Relaxed structures: Fm-3m HfN(100) on Pmc21 AlGaN2(010) [wurtzite (10-10)]

5 cells of HfN(100) on 3 of AlGaN2(010), with [011] along [100]; the film is strained by −1.6% and −4.4% in the plane and +1.1% along its normal. The learned potential PET-MAD placed the film on the substrate, for up to three pairs of terminations. DFT then relaxed up to 6 Å on each side of the interface, with the rest of the substrate held and the rest of the film rigid, and the same atoms of each slab alone.

The interface (24 Al, 24 Ga, 30 Hf and 78 N atoms), relaxed in r2SCAN+rVV10:
156
Lattice="3.1415 0 0 0 15.2632 0 0 0 48" pbc="T T F"
N 0 1.965 6.975
N 0 7.053 6.975
N 0 12.14 6.975
Ga 3.141 0.17 7.189
Ga 3.141 5.258 7.189
Ga 3.141 10.345 7.189
Al 1.572 2.531 7.738
Al 1.572 7.619 7.738
Al 1.572 12.707 7.738
N 1.571 4.422 7.844
N 1.571 9.51 7.844
N 1.571 14.598 7.844
N 1.57 1.895 9.579
N 1.57 6.983 9.579
N 1.57 12.07 9.579
Al 1.571 0.012 9.663
Al 1.571 5.1 9.663
Al 1.571 10.187 9.663
Ga 3.141 2.53 10.507
N 3.141 4.499 10.489
Ga 3.141 7.618 10.507
N 3.141 9.587 10.489
Ga 3.141 12.706 10.507
N 3.141 14.674 10.489
Ga 0 0.002 12.347
Ga 0 5.09 12.347
Ga 0 10.178 12.347
N 0 1.963 12.376
N 0 7.051 12.376
N 0 12.139 12.376
Al 1.571 2.544 13.248
Al 1.571 7.632 13.248
Al 1.571 12.72 13.248
N 1.571 4.433 13.285
N 1.571 9.52 13.285
N 1.571 14.608 13.285
N 1.571 1.889 15.013
N 1.571 6.976 15.013
N 1.571 12.064 15.013
Al 1.571 0 15.05
Al 1.571 5.088 15.05
Al 1.571 10.176 15.05
N 0 4.507 15.922
N 0 9.595 15.922
N 0 14.683 15.922
Ga 0 2.546 15.951
Ga 0 7.634 15.951
Ga 0 12.722 15.951
Ga 0 0.002 17.782
N 0 1.963 17.811
Ga 0 5.09 17.782
N 0 7.051 17.811
Ga 0 10.178 17.782
N 0 12.139 17.811
Al 1.571 2.544 18.683
N 1.571 4.433 18.72
Al 1.571 7.632 18.683
N 1.571 9.52 18.72
Al 1.571 12.72 18.683
N 1.571 14.608 18.72
N 1.571 1.889 20.448
N 1.571 6.976 20.448
N 1.571 12.064 20.448
Al 1.571 0 20.485
Al 1.571 5.088 20.485
Al 1.571 10.176 20.485
Ga 0 2.546 21.386
N 0 4.507 21.357
Ga 0 7.634 21.386
N 0 9.595 21.357
Ga 0 12.722 21.386
N 0 14.683 21.357
N 0 1.957 23.211
Ga 0 5.094 23.244
N 0 7.045 23.235
Ga 0 10.163 23.222
N 0 12.124 23.221
Ga 0 15.261 23.225
Al 1.571 2.559 24.048
Al 1.571 7.607 24.12
Al 1.571 12.708 24.08
N 1.571 4.435 24.214
N 1.571 9.503 24.175
N 1.571 14.592 24.18
N 1.572 1.845 25.744
N 1.571 12.062 25.812
N 1.571 6.926 25.86
Al 1.571 10.177 25.934
Al 1.571 15.24 25.96
Al 1.571 5.029 26.051
Ga 0.001 2.361 26.684
Ga 0 12.585 26.847
Ga 0.001 7.535 26.874
N 0 9.631 26.874
N 0.001 4.384 26.991
N 0.001 14.885 26.987
Hf 0.001 0.55 28.903
Hf 0.002 3.645 29.025
Hf 0.001 9.716 28.953
N 1.572 2.087 29.477
Hf 0.002 6.689 29.456
Hf 0.002 12.79 29.484
N 1.572 5.152 29.557
N 1.572 8.274 29.637
N 1.572 11.193 29.599
N 1.573 14.335 29.572
Hf 1.573 2.092 31.66
N 0.002 3.605 31.697
N 0.002 6.686 31.703
N 0.002 12.772 31.719
N 0.002 0.586 31.753
Hf 1.573 5.129 31.816
Hf 1.573 8.215 31.805
Hf 1.573 11.24 31.803
Hf 1.573 14.331 31.815
N 0.002 9.728 31.854
Hf 0.002 3.621 34.047
Hf 0.002 6.665 34.043
Hf 0.002 12.787 34.042
Hf 0.002 0.574 34.065
N 1.573 2.095 34.081
N 1.573 5.138 34.136
N 1.573 8.207 34.141
Hf 0.002 9.728 34.104
N 1.573 11.247 34.138
N 1.573 14.319 34.136
N 0.003 0.569 36.376
Hf 1.573 2.095 36.376
N 0.003 3.621 36.376
Hf 1.573 5.148 36.376
N 0.003 6.674 36.376
Hf 1.573 8.2 36.376
N 0.003 9.726 36.376
Hf 1.573 11.253 36.376
N 0.003 12.779 36.376
Hf 1.573 14.306 36.376
Hf 0.004 0.568 38.651
N 1.576 2.094 38.659
Hf 0.004 3.62 38.651
N 1.576 5.147 38.659
Hf 0.004 6.673 38.651
N 1.576 8.2 38.659
Hf 0.004 9.726 38.651
N 1.576 11.252 38.659
Hf 0.004 12.778 38.651
N 1.576 14.305 38.659
Hf 1.578 2.095 40.83
Hf 1.578 5.148 40.83
Hf 1.578 8.2 40.83
Hf 1.578 11.253 40.83
Hf 1.578 14.306 40.83
N 0.008 0.569 41.064
N 0.008 3.622 41.064
N 0.008 6.674 41.064
N 0.008 9.727 41.064
N 0.008 12.78 41.064

The strained slab of Fm-3m HfN(100) alone (30 Hf and 30 N atoms), relaxed in r2SCAN+rVV10:
60
Lattice="3.1415 0 0 0 15.2632 0 0 0 25.6" pbc="T T F"
N 1.574 2.069 7.003
N 1.574 5.122 7.003
N 1.574 8.174 7.003
N 1.574 11.227 7.003
N 1.574 14.28 7.003
Hf 0.003 0.542 7.207
Hf 0.003 3.595 7.207
Hf 0.003 6.648 7.207
Hf 0.003 9.7 7.207
Hf 0.003 12.753 7.207
N 0.003 0.543 9.336
N 0.003 3.595 9.336
N 0.003 6.648 9.336
N 0.003 9.701 9.336
N 0.003 12.754 9.336
Hf 1.574 2.069 9.415
Hf 1.574 5.122 9.415
Hf 1.574 8.175 9.415
Hf 1.574 11.227 9.415
Hf 1.574 14.28 9.415
Hf 0.003 0.543 11.585
Hf 0.003 3.596 11.585
Hf 0.003 6.648 11.585
Hf 0.003 9.701 11.585
Hf 0.003 12.754 11.585
N 1.574 2.069 11.713
N 1.574 5.122 11.713
N 1.574 8.175 11.713
N 1.574 11.227 11.713
N 1.574 14.28 11.713
N 0.004 0.543 13.935
Hf 1.574 2.069 13.935
N 0.004 3.596 13.935
Hf 1.574 5.122 13.935
N 0.004 6.648 13.935
Hf 1.574 8.175 13.935
N 0.004 9.701 13.935
Hf 1.574 11.227 13.935
N 0.004 12.754 13.935
Hf 1.574 14.28 13.935
Hf 0.004 0.542 16.21
N 1.577 2.068 16.218
Hf 0.004 3.595 16.21
N 1.577 5.121 16.218
Hf 0.004 6.647 16.21
N 1.577 8.174 16.218
Hf 0.004 9.7 16.21
N 1.577 11.226 16.218
Hf 0.004 12.752 16.21
N 1.577 14.279 16.218
Hf 1.579 2.069 18.389
Hf 1.579 5.122 18.389
Hf 1.579 8.175 18.389
Hf 1.579 11.227 18.389
Hf 1.579 14.28 18.389
N 0.009 0.543 18.623
N 0.009 3.596 18.623
N 0.009 6.649 18.623
N 0.009 9.701 18.623
N 0.009 12.754 18.623
